Relaxed structures: amorphous Ga25Ge10Se60Te5

A learned potential made each cell by melting and quenching, and DFT then relaxed it at 0 K.

A cell of the glass, with its volume free (Ga24Ge10Se59Te5), relaxed in r2SCAN+rVV10:
98
Lattice="14.1796 0 0 0 14.1796 0 0 0 14.1796" pbc="T T T"
Se 5.729 12.938 0.127
Se 10.578 8.397 0.166
Se 10.055 12.51 0.234
Se 0.986 6.73 0.379
Ge 3.139 7.617 0.481
Se 7.661 1.635 0.593
Se 13.479 13.827 0.729
Ga 9.969 2.413 0.915
Ga 1.553 4.419 0.891
Ga 5.063 10.716 0.949
Se 10.491 4.817 1.161
Ga 7.876 13.326 1.188
Se 7.135 9.505 1.311
Se 13.321 10.175 1.458
Se 2.54 0.423 1.651
Se 13.959 3.191 1.805
Ge 11.44 13.474 2.036
Se 3.697 4.143 2.08
Se 6.855 5.677 2.079
Ga 4.664 13.651 2.319
Se 1.125 10.732 2.563
Ga 0.826 13.106 2.589
Ga 6.152 7.83 2.816
Se 3.735 7.851 2.849
Te 10.173 8.39 2.846
Se 10.699 1.364 2.888
Ge 9.008 5.896 2.88
Se 4.341 11.417 3.208
Ga 3.403 2.067 3.299
Se 8.309 12.564 3.358
Se 12.349 7.357 3.698
Se 5.517 1.092 3.787
Ga 0.123 3.934 4.024
Ga 3.259 5.609 3.95
Se 12.026 12.285 4.046
Ga 6.529 11.165 4.263
Se 0.992 6.112 4.356
Se 13.751 13.836 4.503
Se 6.611 8.847 4.884
Se 1.713 2.217 5.035
Se 9.088 5.365 5.123
Se 12.284 3.549 5.234
Ga 11.461 5.765 5.407
Se 4.775 4.673 5.629
Se 9.642 9.081 6.032
Se 6.887 12.48 6.347
Ge 3.105 3.387 6.686
Se 0.652 8.852 6.679
Se 3.479 11.15 6.832
Ga 8.447 10.795 7.116
Te 13.233 10.705 7.383
Se 1.436 4.82 7.619
Ga 11.402 8.962 7.634
Se 12.155 6.617 7.676
Se 3.98 7.605 7.78
Se 3.279 1.462 8.032
Se 6.994 1.758 7.997
Ge 2.48 9.421 8.063
Ga 5.446 11.52 8.09
Te 13.193 3.067 8.245
Se 8.35 5.564 8.441
Se 6.864 9.487 8.666
Se 0.984 13.461 8.674
Se 9.695 11.962 8.828
Te 10.739 1.871 9.091
Ga 8.368 3.293 9.07
Ge 2.896 5.979 9.113
Ga 5.205 1.218 9.443
Ga 10.367 6.325 9.363
Se 10.533 8.7 10.032
Se 4.97 12.876 10.026
Se 4.533 4.608 10.146
Ge 8.673 10.242 10.067
Ga 2.552 12.292 10.081
Se 2.183 9.971 10.337
Ge 0.279 0.271 10.653
Te 0.121 2.816 10.799
Se 1.595 6.532 11.023
Se 12.405 13.006 11.185
Se 8.624 14.061 11.177
Ga 10.623 3.176 11.353
Se 11.516 5.427 11.449
Se 8.214 3.615 11.584
Se 5.14 1.707 11.848
Ge 3.21 5.103 12.07
Se 7.99 10.824 12.221
Ge 7.402 1.502 12.333
Se 1.786 13.409 12.267
Se 7.89 6.747 12.389
Ga 10.607 13.995 12.508
Ga 13.876 12.263 13.039
Se 2.318 3.21 13.125
Se 11.498 1.963 13.259
Ga 9.974 6.179 13.31
Se 13.866 9.95 13.344
Ga 8.215 8.798 13.43
Se 4.712 6.303 13.473
Se 3.391 9.813 13.755

A cell of the glass, with its volume free (Ga26Ge10Se61Te5), relaxed in r2SCAN+rVV10:
102
Lattice="14.2067 0 0 0 14.2067 0 0 0 14.2067" pbc="T T T"
Ge 12.977 7.023 0.068
Se 6.146 11.635 0.107
Se 8.661 0.303 0.197
Ge 4.642 9.796 0.339
Ga 1.462 12.419 0.568
Se 2.018 2.37 0.743
Te 1.545 6.677 0.708
Se 10.037 4.051 0.831
Se 9.202 9.203 0.991
Ge 0.649 4.21 1.146
Se 12.446 0.96 1.328
Ga 10.15 1.747 1.404
Se 3.564 13.252 1.448
Ga 11.954 12.802 1.915
Se 6.294 3.42 2.094
Se 14.036 11.461 2.133
Se 12.022 7.304 2.332
Se 3.782 9.224 2.434
Ga 8.614 3.879 2.701
Ga 4.212 11.454 3.123
Se 13.82 3.92 3.289
Se 3.152 4.919 3.545
Se 6.684 7.33 3.481
Ga 3.01 0.154 3.645
Se 0.791 0.902 3.75
Se 8.998 1.63 3.667
Ga 5.472 5.378 3.688
Se 6.487 11.856 3.701
Te 10.236 12.303 3.733
Ge 13.257 6.133 3.937
Ga 0.559 12.784 4.064
Se 1.233 7.23 4.297
Se 4.807 1.35 4.472
Se 9.551 5.106 4.554
Se 2.781 12.176 4.867
Se 9.53 9.097 5.029
Se 0.186 9.213 5.036
Ga 3.738 3.286 5.223
Ga 8.173 7.144 5.326
Se 11.891 1.631 5.619
Ga 9.677 2.929 5.685
Ga 11.255 13.431 5.795
Se 5.937 4.218 5.917
Se 12.386 6.07 6.134
Ge 6.766 11.903 6.066
Se 13.441 12.374 6.052
Se 7.231 0.002 6.417
Ga 2.098 6.182 6.452
Se 4.065 7.656 6.473
Se 8.661 10.488 6.703
Ga 13.37 8.148 6.923
Se 2.14 3.79 7.007
Se 2.618 0.269 7.353
Ge 5.606 6.031 7.475
Ga 0.363 13.997 7.507
Se 13.055 1.807 7.7
Se 7.689 7.001 7.677
Se 1.816 10.724 7.687
Se 5.389 11.155 7.836
Se 12.083 9.835 8.032
Se 10.396 13.057 8.128
Te 9.097 2.967 8.188
Ga 8.499 0.45 8.34
Se 0.936 7.095 8.374
Ga 3.44 12.471 8.41
Ga 2.825 8.664 8.454
Se 4.953 1.739 8.993
Ga 14.003 10.771 9.07
Ga 3.474 3.583 9.165
Ga 11.952 0.186 9.34
Se 4.771 5.541 9.615
Se 13.987 13.158 9.728
Se 12.973 4.667 9.954
Se 11.175 7.836 10.099
Se 4.075 8.85 10.452
Se 7.717 14.114 10.656
Se 3.279 12.692 10.821
Ga 6.217 1.88 10.937
Se 1.816 2.896 10.943
Se 0.417 9.539 10.979
Te 10.855 5.441 11.086
Ge 2.593 10.506 11.257
Se 11.512 1.302 11.531
Se 8.639 10.376 11.539
Ga 0.294 4.716 11.767
Te 8.007 3.619 12.014
Ge 10.604 9.121 12.017
Ga 9.126 1.137 12.234
Se 1.742 6.56 12.37
Se 12.385 10.6 12.758
Se 0.567 13.539 12.909
Ga 3.166 3.048 12.955
Se 5.064 1.451 13.129
Se 4.449 5.067 13.171
Ga 12.505 14.079 13.325
Se 5.935 8.142 13.454
Ge 7.575 9.877 13.6
Se 13.089 4.315 13.737
Se 9.938 7.51 13.685
Se 2.424 10.21 13.659
Ge 6.111 3.558 13.891
Se 10.953 12.234 13.876

A cell of the glass, with its volume free (Ga24Ge10Se59Te5), relaxed in r2SCAN+rVV10:
98
Lattice="14.2027 0 0 0 14.2027 0 0 0 14.2027" pbc="T T T"
Se 4.955 5.352 0.08
Se 8.803 14.035 0.349
Se 0.919 2.566 0.362
Se 2.845 12.702 0.529
Ga 6.441 13.383 0.456
Se 1.695 6.234 0.655
Ge 12.825 2.944 0.874
Ge 1.475 11.028 1.431
Se 5.224 1.007 1.488
Ga 9.861 5.104 1.489
Ga 0.483 7.955 1.583
Se 6.602 11.381 1.724
Se 12.258 5.017 1.795
Ga 10.671 8.732 1.933
Se 8.492 3.207 1.984
Ga 8.789 12.168 2.069
Se 9.038 7.143 2.425
Se 12.314 1.191 2.496
Ge 3.687 13.784 2.492
Se 10.694 10.955 2.693
Se 13.874 12.002 2.726
Se 2.1 9.344 3.01
Ga 9.995 1.836 3.105
Se 12.819 8.003 3.075
Se 1.764 0.827 3.258
Se 3.703 4.025 3.758
Ga 14.031 9.893 3.99
Se 9.399 13.859 4.014
Se 4.544 12.431 4.249
Ga 0.771 13.257 4.604
Se 7.776 9.82 4.793
Ga 12.614 1.752 4.939
Se 7.325 5.557 4.947
Se 4.398 7.748 4.879
Ga 2.574 2.422 5.016
Se 0.204 3.434 4.985
Ga 4.768 5.396 5.345
Se 10.481 2.842 5.371
Ge 6.636 7.91 5.405
Se 6.524 1.962 5.477
Te 2.557 11.679 5.759
Ga 8.71 1.11 5.869
Se 0.797 6.929 5.9
Se 10.936 7.845 5.904
Se 13.149 13.891 5.971
Se 13.936 10.371 6.297
Ga 9.253 9.337 6.663
Ga 13.123 8.126 6.794
Ge 0.2 4.911 6.918
Se 3.009 1.216 7.002
Ge 5.38 0.885 7.245
Ge 7.185 5.37 7.382
Se 5.773 12.707 7.412
Se 4.915 4.919 7.698
Se 7.346 7.808 7.708
Se 12.283 5.13 8.021
Se 9.247 0.497 8.15
Se 9.7 11.124 8.149
Ga 7.906 12.665 8.443
Se 8.869 4.279 8.537
Se 1.716 4.273 8.597
Te 13.21 12.271 8.861
Te 1.824 12.675 8.986
Se 13.009 7.102 9.116
Se 5.631 1.703 9.417
Ga 7.925 2.217 9.385
Se 5.521 9.663 9.942
Ga 0.802 5.856 10.151
Se 9.317 7.848 10.294
Se 12.84 10.449 10.543
Se 0.287 1.446 10.837
Se 6.264 5.712 10.904
Ga 7.075 8.257 10.992
Se 11.032 13.715 10.969
Se 2.715 7.208 11.117
Se 7.698 12.33 11.051
Te 1.982 11.175 11.225
Se 3.172 3.306 11.517
Se 8.378 2.208 11.722
Ga 4.492 10.558 11.86
Se 13.684 5.085 11.95
Ge 4.173 5.394 12.039
Te 5.476 13.079 12.125
Ga 8.917 14.179 12.109
Ge 11.917 11.893 12.246
Ga 12.774 0.753 12.325
Ge 0.884 3.236 12.266
Ga 9.544 7.46 12.599
Se 10.086 10.672 13.136
Se 9.324 5.149 13.247
Se 11.412 2.43 13.303
Ga 7.016 5.952 13.264
Ga 2.395 8.012 13.446
Se 7.436 8.376 13.425
Se 11.34 8.728 13.665
Se 13.338 13.043 13.68
Se 4.257 9.365 13.912
Se 0.417 9.68 13.947

A cell of the glass, with its volume free (Ga26Ge10Se61Te5), relaxed in r2SCAN+rVV10:
102
Lattice="14.3391 0 0 0 14.3391 0 0 0 14.3391" pbc="T T T"
Se 1.614 10.598 0.08
Ga 3.897 0.309 0.273
Te 7.071 6.052 0.31
Se 12.12 10.017 0.624
Se 1.637 0.225 0.81
Se 4.72 12.416 0.777
Ge 1.768 6.434 0.992
Se 10.358 7.023 0.963
Se 2.424 4.033 1.07
Se 13.769 6.548 1.083
Ge 11.879 12.316 1.198
Se 5.555 1.772 1.344
Se 7.562 9.901 1.399
Se 9.662 13.266 1.548
Ga 2.286 12.412 1.581
Se 13.443 2.291 1.959
Se 9.651 3.324 2.039
Se 3.174 7.751 2.38
Ga 9.086 8.417 2.461
Ga 4.138 3.267 2.727
Ge 9.902 5.556 2.735
Ge 8.654 11.477 2.753
Ga 1.009 3.261 3.011
Ga 1.704 9.414 3.157
Se 13.179 12.684 3.167
Ge 11.661 2.929 3.292
Ga 13.756 6.38 3.457
Se 10.535 10.148 3.545
Se 5.537 4.893 3.642
Se 2.271 11.585 3.794
Se 2.703 1.74 3.969
Se 8.408 6.783 4.044
Se 13.877 8.768 4.085
Se 11.743 5.201 4.336
Se 1.199 5.181 4.386
Se 7.127 12.342 4.373
Ga 12.016 13.762 4.915
Se 10.897 1.514 4.984
Se 4.82 8.851 5.271
Ge 6.508 10.49 5.776
Ge 5.542 4.239 5.909
Ga 10.216 10.376 5.949
Se 6.466 2.068 6.139
Ga 2.445 2.416 6.359
Se 0.073 2.888 6.432
Se 10.234 12.749 6.419
Ga 14.298 8.922 6.546
Se 8.278 9.195 6.635
Se 13.961 13.343 6.57
Se 3.432 4.527 6.911
Se 6.863 5.948 6.874
Se 1.582 10.628 7.071
Ge 3.773 9.738 7.255
Se 12.134 9.809 7.401
Se 5.199 11.668 7.413
Se 0.247 6.775 7.465
Ge 13.687 1.101 7.725
Se 3.096 0.608 7.764
Ga 12.152 12.215 7.858
Ga 5.169 1.623 8.086
Se 10.476 6.761 8.236
Se 11.401 1.12 8.252
Ga 7.136 4.921 8.934
Ga 12.747 6.521 8.928
Se 8.977 3.255 9
Se 12.644 4.079 9.168
Se 3.865 8.405 9.204
Se 6.702 0.046 9.47
Se 5.321 3.466 9.76
Se 7.183 10.63 9.777
Se 0.32 0.874 9.978
Se 1.972 4.779 10.125
Se 12.124 12.309 10.256
Ga 12.243 0.364 10.373
Ga 7.322 2.239 10.4
Ga 9.726 7.065 10.439
Ga 0.164 3.275 10.56
Ga 5.068 9.898 10.612
Ga 10.821 3.527 10.652
Se 7.331 6.557 10.723
Se 3.765 12.112 11.072
Te 0.136 9.558 11.178
Se 13.221 7.337 11.307
Se 10.513 9.111 11.442
Ge 5.549 13.721 11.473
Te 9.437 13.026 11.797
Ga 0.774 5.705 11.956
Te 8.405 10.39 12.005
Se 11.108 1.58 12.054
Se 10.557 5.412 12.151
Se 4.112 1.173 12.265
Ga 8.2 5.127 12.551
Se 7.874 2.645 12.715
Se 13.948 3.818 12.815
Se 5.158 9.152 12.873
Te 4.821 5.28 13.139
Se 2.186 7.244 13.128
Se 7.218 13.359 13.135
Ga 3.809 11.022 13.341
Ga 13.663 10.907 13.376
Ga 5.563 2.825 13.482
Se 13 13.221 13.637

A cell of the glass, with its volume free (Ga24Ge10Se59Te5), relaxed in r2SCAN+rVV10:
98
Lattice="14.1211 0 0 0 14.1211 0 0 0 14.1211" pbc="T T T"
Ge 9.84 0.056 0.135
Ga 7.258 8.503 0.082
Se 0.752 5.568 0.409
Se 5.225 6.939 0.363
Se 13.231 9.9 0.411
Se 6.005 1.13 0.762
Se 1.121 1.945 0.775
Se 8.068 4.787 1.122
Ga 12.476 5.596 1.152
Se 3.017 10.491 1.534
Se 11.555 3.444 1.649
Se 8.932 8.258 1.758
Ga 1.807 4.019 2.018
Se 4.074 4.309 2.309
Se 9.762 0.629 2.414
Ga 13.38 2.258 2.559
Ga 7.414 0.523 2.714
Ga 4.65 2.054 2.656
Se 3.287 0.13 2.757
Se 12.68 7.299 2.797
Ga 7.59 4.209 3.321
Se 13.431 0.204 3.615
Se 5.569 9.301 3.597
Ga 2.032 9.646 3.592
Se 6.66 12.605 3.621
Ga 7.616 8.002 3.687
Se 14.036 10.722 3.715
Se 2.209 7.294 3.923
Se 0.425 3.942 4.055
Te 10.237 10.349 4.147
Ga 1.567 0.557 4.315
Se 6.57 2.246 4.296
Ga 4.522 7.346 4.397
Te 10.113 4.14 4.46
Ga 11.243 6.556 4.472
Se 6.574 6.018 4.667
Se 3.657 11.08 5.092
Se 9.533 8.181 5.345
Se 1.813 2.671 5.496
Ga 7.407 12.798 5.829
Ge 0.258 11.398 5.915
Se 2.179 12.848 6.1
Ge 10.756 11.596 6.393
Se 7.068 10.487 6.649
Se 9.032 4.954 6.685
Te 12.852 6.41 6.668
Se 9.481 13.548 6.695
Se 12.753 12.766 6.885
Se 3.853 7.331 6.973
Ga 3.068 9.621 7.006
Se 0.735 9.647 7.369
Se 5.62 13.798 7.414
Ga 11.11 4.709 7.806
Se 11.796 2.475 7.971
Se 4.581 3.326 8.438
Se 7.476 7.429 8.51
Se 10.747 10.038 8.484
Ga 6.056 11.725 8.51
Ga 8.357 9.658 8.565
Ga 11.891 7.77 8.713
Se 0.794 0.685 8.851
Ge 5.237 7.982 8.874
Se 8.322 2.488 9.012
Se 1.182 4.523 9.008
Ga 6.12 1.54 9.06
Se 4.174 10.231 9.123
Ga 13.649 2.637 9.347
Se 10.585 5.996 9.853
Ge 2.984 3.199 10.113
Se 13.81 8.403 10.102
Se 7.312 10.856 10.404
Se 10.226 13.632 10.409
Se 2.287 1.001 10.627
Se 4.293 6.777 10.673
Ge 8.506 1.05 10.855
Te 0.496 6.252 11.009
Se 6.228 0.403 11.174
Se 13.842 11.922 11.23
Ga 12.156 5.278 11.585
Ga 9.143 11.958 11.657
Se 12.964 2.93 11.769
Se 6.17 3.947 11.97
Se 8.066 7.432 12.181
Se 10.533 10.089 12.19
Ge 6.055 6.297 12.278
Se 3.212 3.883 12.403
Se 2.298 8.949 12.437
Se 9.342 2.135 12.903
Te 1.366 12.825 12.947
Ge 12.274 11.448 12.971
Ge 0.879 3.536 13.127
Se 11.337 6.468 13.388
Se 8.182 12.648 13.744
Se 6.032 10.481 13.756
Ga 4.176 9.065 13.892
Ga 7.235 3.002 13.971
Ge 1.322 10.457 13.956
Se 12.122 13.631 14.01

A cell of the glass, with its volume free (Ga26Ge10Se61Te5), relaxed in r2SCAN+rVV10:
102
Lattice="14.3411 0 0 0 14.3411 0 0 0 14.3411" pbc="T T T"
Ge 12.365 6.345 0.133
Ge 4.005 1.874 0.252
Se 5.865 3.376 0.257
Se 6.338 10.617 0.423
Se 11.712 13.437 0.575
Se 12.108 4.193 1.121
Se 11.783 8.049 1.629
Ga 0.785 10.305 1.647
Ga 7.14 8.696 1.73
Se 3.183 9.521 1.867
Se 2.686 11.898 1.853
Se 1.012 6.252 2.157
Se 3.811 1.132 2.494
Se 7.867 2.323 2.463
Se 5.465 7.34 2.735
Ge 13.693 4.516 2.868
Se 0.085 2.276 2.984
Se 8.936 9.738 3.028
Se 9.113 5.799 3.344
Ga 13.489 7.634 3.252
Ga 5.735 2.062 3.495
Se 0.052 9.783 3.795
Se 8.919 13.205 3.898
Ga 6.922 5.881 4.199
Te 12.295 12.755 4.224
Se 5.545 11.098 4.326
Se 9.183 2.5 4.417
Se 5.139 4.248 4.634
Ga 9.296 7.82 4.574
Ge 7.86 11.238 4.657
Se 13.118 5.764 4.767
Ga 5.444 8.746 4.789
Te 0.598 13.409 4.919
Ge 14.201 1.554 5.255
Ga 8.329 0.549 5.516
Se 5.907 0.733 5.597
Se 3.296 8.079 5.59
Se 11.866 1.781 5.709
Se 11.243 8.516 5.705
Se 7.249 7.589 5.96
Se 1.286 2.911 6.531
Ga 5.866 2.986 6.589
Se 12.013 12.227 6.724
Se 8.126 10.875 6.958
Se 0.17 9.406 7.074
Ga 10.413 10.273 7.06
Ga 11.417 0.158 7.448
Te 2.895 13.353 7.44
Se 7.806 3.966 7.503
Ge 3.802 7.62 7.82
Se 9.006 0.182 7.889
Ga 2.218 1.454 8.171
Se 2.068 5.939 8.175
Se 4.384 2.599 8.455
Se 12.575 6.404 8.501
Se 5.613 6.393 8.573
Ge 12.976 8.695 8.737
Se 13.055 1.241 8.784
Se 3.897 9.873 8.754
Ga 1.459 10.138 8.929
Ga 8.489 2.347 9.044
Ga 3.958 4.828 9.318
Se 11.129 10.021 9.344
Se 1.363 12.504 9.314
Ga 0.263 6.342 9.77
Se 10.512 3.343 9.971
Se 6.155 12.608 10.052
Se 0.267 8.727 10.613
Se 1.785 1.199 10.666
Se 6.815 1.663 10.77
Ge 13.77 0.557 10.905
Ga 5.114 10.666 10.88
Se 6.945 9.035 11.142
Se 10.046 13.817 11.176
Se 7.382 5.252 11.324
Se 13.367 12.567 11.3
Se 14.242 4.663 11.379
Se 3.982 4.389 11.598
Ga 7.535 13.815 11.612
Ga 10.714 1.758 11.828
Ga 9.755 4.824 11.828
Ga 1.883 3.4 11.886
Te 11.277 6.864 12.188
Se 3.168 10.78 12.425
Ga 7.173 3.153 12.628
Se 12.906 1.777 12.714
Ga 6.489 7.098 12.663
Se 4.532 0.065 13.148
Se 10.226 10.532 13.118
Ga 8.022 9.729 13.211
Se 4.252 7.15 13.342
Ge 9.965 12.832 13.442
Se 9.48 3.038 13.521
Ge 13.595 12.554 13.678
Ga 2.907 12.81 13.833
Se 14.087 10.254 13.899
Te 0.615 6.373 13.961
Se 7.839 13.666 13.996
Ga 4.33 9.381 14.061
Se 1.947 2.989 14.263
Se 8.287 7.498 14.306
Se 0.912 14.091 14.264
